Relaxed structures: PtS2Cl2

In PtS2Cl2, a fraction x of the Pt atoms was replaced by Pd. Every composition used one cell of 10 atoms with 2 of these sites, and the atoms and the lattice relaxed.

PtS2Cl2 (C2/m), relaxed in r2SCAN+D3(BJ) (our DFT code):
{"group": "C2/m", "cell": {"a": 13.429, "b": 3.593, "c": 4.348, "beta": 98.57}, "sites": [["Cl", "4i", 0.1657, 0, 0.2507], ["Pt", "2a", 0, 0, 0], ["S", "4i", 0.0539, 0.5, 0.6993]]}

PtS2Cl2 (C2/m), relaxed in LDA (VASP):
{"group": "C2/m", "cell": {"a": 13.026, "b": 3.571, "c": 4.265, "beta": 98.69}, "sites": [["Cl", "4i", 0.1679, 0, 0.2684], ["Pt", "2a", 0, 0, 0], ["S", "4i", 0.0566, 0.5, 0.7014]]}

PtS2Cl2 (started in C2/m), relaxed in HSE06+D3(BJ) (our DFT code):
{"group": "P-1", "cell": {"a": 3.561, "b": 4.293, "c": 6.85, "alpha": 82.3, "beta": 74.95, "gamma": 90.0}, "sites": [["Cl", "2i", 0.1662, 0.2472, 0.6673], ["Pt", "1a", 0, 0, 0], ["S", "2i", 0.4454, 0.3021, 0.1092]]}

PdPtS4Cl4 (P-1), relaxed in rVV10 (our DFT code):
{"group": "P-1", "cell": {"a": 5.735, "b": 5.735, "c": 6.898, "alpha": 106.08, "beta": 93.65, "gamma": 100.44}, "sites": [["Cl", "2i", 0.0435, 0.788, 0.6632], ["Cl", "2i", 0.4582, 0.7116, 0.3393], ["Pd", "1a", 0, 0, 0], ["Pt", "1e", 0.5, 0.5, 0], ["S", "2i", 0.0711, 0.377, 0.8885], ["S", "2i", 0.4327, 0.1269, 0.1114]]}

PdPtS4Cl4 (P-1), relaxed in LDA (VASP):
{"group": "P-1", "cell": {"a": 5.553, "b": 5.553, "c": 6.73, "alpha": 93.37, "beta": 106.4, "gamma": 99.93}, "sites": [["Cl", "2i", 0.2184, 0.9483, 0.3336], ["Cl", "2i", 0.2821, 0.5493, 0.6625], ["Pd", "1a", 0, 0, 0], ["Pt", "1e", 0.5, 0.5, 0], ["S", "2i", 0.1288, 0.43, 0.1136], ["S", "2i", 0.3733, 0.0721, 0.8863]]}

PdPtS4Cl4 (P-1), relaxed in HSE06+D3(BJ) (our DFT code):
{"group": "P-1", "cell": {"a": 5.574, "b": 5.574, "c": 6.843, "alpha": 105.7, "beta": 93.62, "gamma": 100.4}, "sites": [["Cl", "2i", 0.0415, 0.7934, 0.6697], ["Cl", "2i", 0.4603, 0.7066, 0.3337], ["Pd", "1a", 0, 0, 0], ["Pt", "1e", 0.5, 0.5, 0], ["S", "2i", 0.0716, 0.3763, 0.8906], ["S", "2i", 0.4309, 0.1263, 0.1094]]}

PdPtS4Cl4 (P-1), relaxed in rev-vdW-DF2 (CP2K):
{"group": "P-1", "cell": {"a": 5.662, "b": 5.662, "c": 6.897, "alpha": 93.62, "beta": 105.79, "gamma": 100.51}, "sites": [["Cl", "2i", 0.2112, 0.9552, 0.3333], ["Cl", "2i", 0.2896, 0.5427, 0.6644], ["Pd", "1a", 0, 0, 0], ["Pt", "1e", 0.5, 0.5, 0], ["S", "2i", 0.1272, 0.4326, 0.1123], ["S", "2i", 0.3765, 0.0711, 0.8876]]}

PdS2Cl2 (C2/m), relaxed in r2SCAN+D3(BJ) (our DFT code):
{"group": "C2/m", "cell": {"a": 13.343, "b": 3.61, "c": 4.344, "beta": 98.76}, "sites": [["Cl", "4i", 0.1659, 0, 0.251], ["Pd", "2a", 0, 0, 0], ["S", "4i", 0.0541, 0.5, 0.6927]]}

PdS2Cl2 (C2/m), relaxed in rVV10 (our DFT code):
{"group": "C2/m", "cell": {"a": 13.245, "b": 3.681, "c": 4.407, "beta": 98.37}, "sites": [["Cl", "4i", 0.1692, 0, 0.2547], ["Pd", "2a", 0, 0, 0], ["S", "4i", 0.0558, 0.5, 0.6905]]}

PdS2Cl2 (started in C2/m), relaxed in LDA (VASP):
{"group": "P-1", "cell": {"a": 3.57, "b": 4.241, "c": 6.705, "alpha": 98.5, "beta": 105.42, "gamma": 90.0}, "sites": [["Cl", "2i", 0.1676, 0.2691, 0.3357], ["Pd", "1a", 0, 0, 0], ["S", "2i", 0.443, 0.3035, 0.8859]]}

PdS2Cl2 (started in C2/m), relaxed in HSE06+D3(BJ) (our DFT code):
{"group": "P-1", "cell": {"a": 3.591, "b": 4.263, "c": 6.837, "alpha": 82.18, "beta": 74.8, "gamma": 90.0}, "sites": [["Cl", "2i", 0.1654, 0.2474, 0.6687], ["Pd", "1a", 0, 0, 0], ["S", "2i", 0.4457, 0.307, 0.1088]]}

PdS2Cl2 (started in C2/m), relaxed in rev-vdW-DF2 (CP2K):
{"group": "P-1", "cell": {"a": 3.628, "b": 4.353, "c": 6.878, "alpha": 97.93, "beta": 105.27, "gamma": 90.0}, "sites": [["Cl", "2i", 0.1671, 0.255, 0.3349], ["Pd", "1a", 0, 0, 0], ["S", "2i", 0.4438, 0.3087, 0.8874]]}
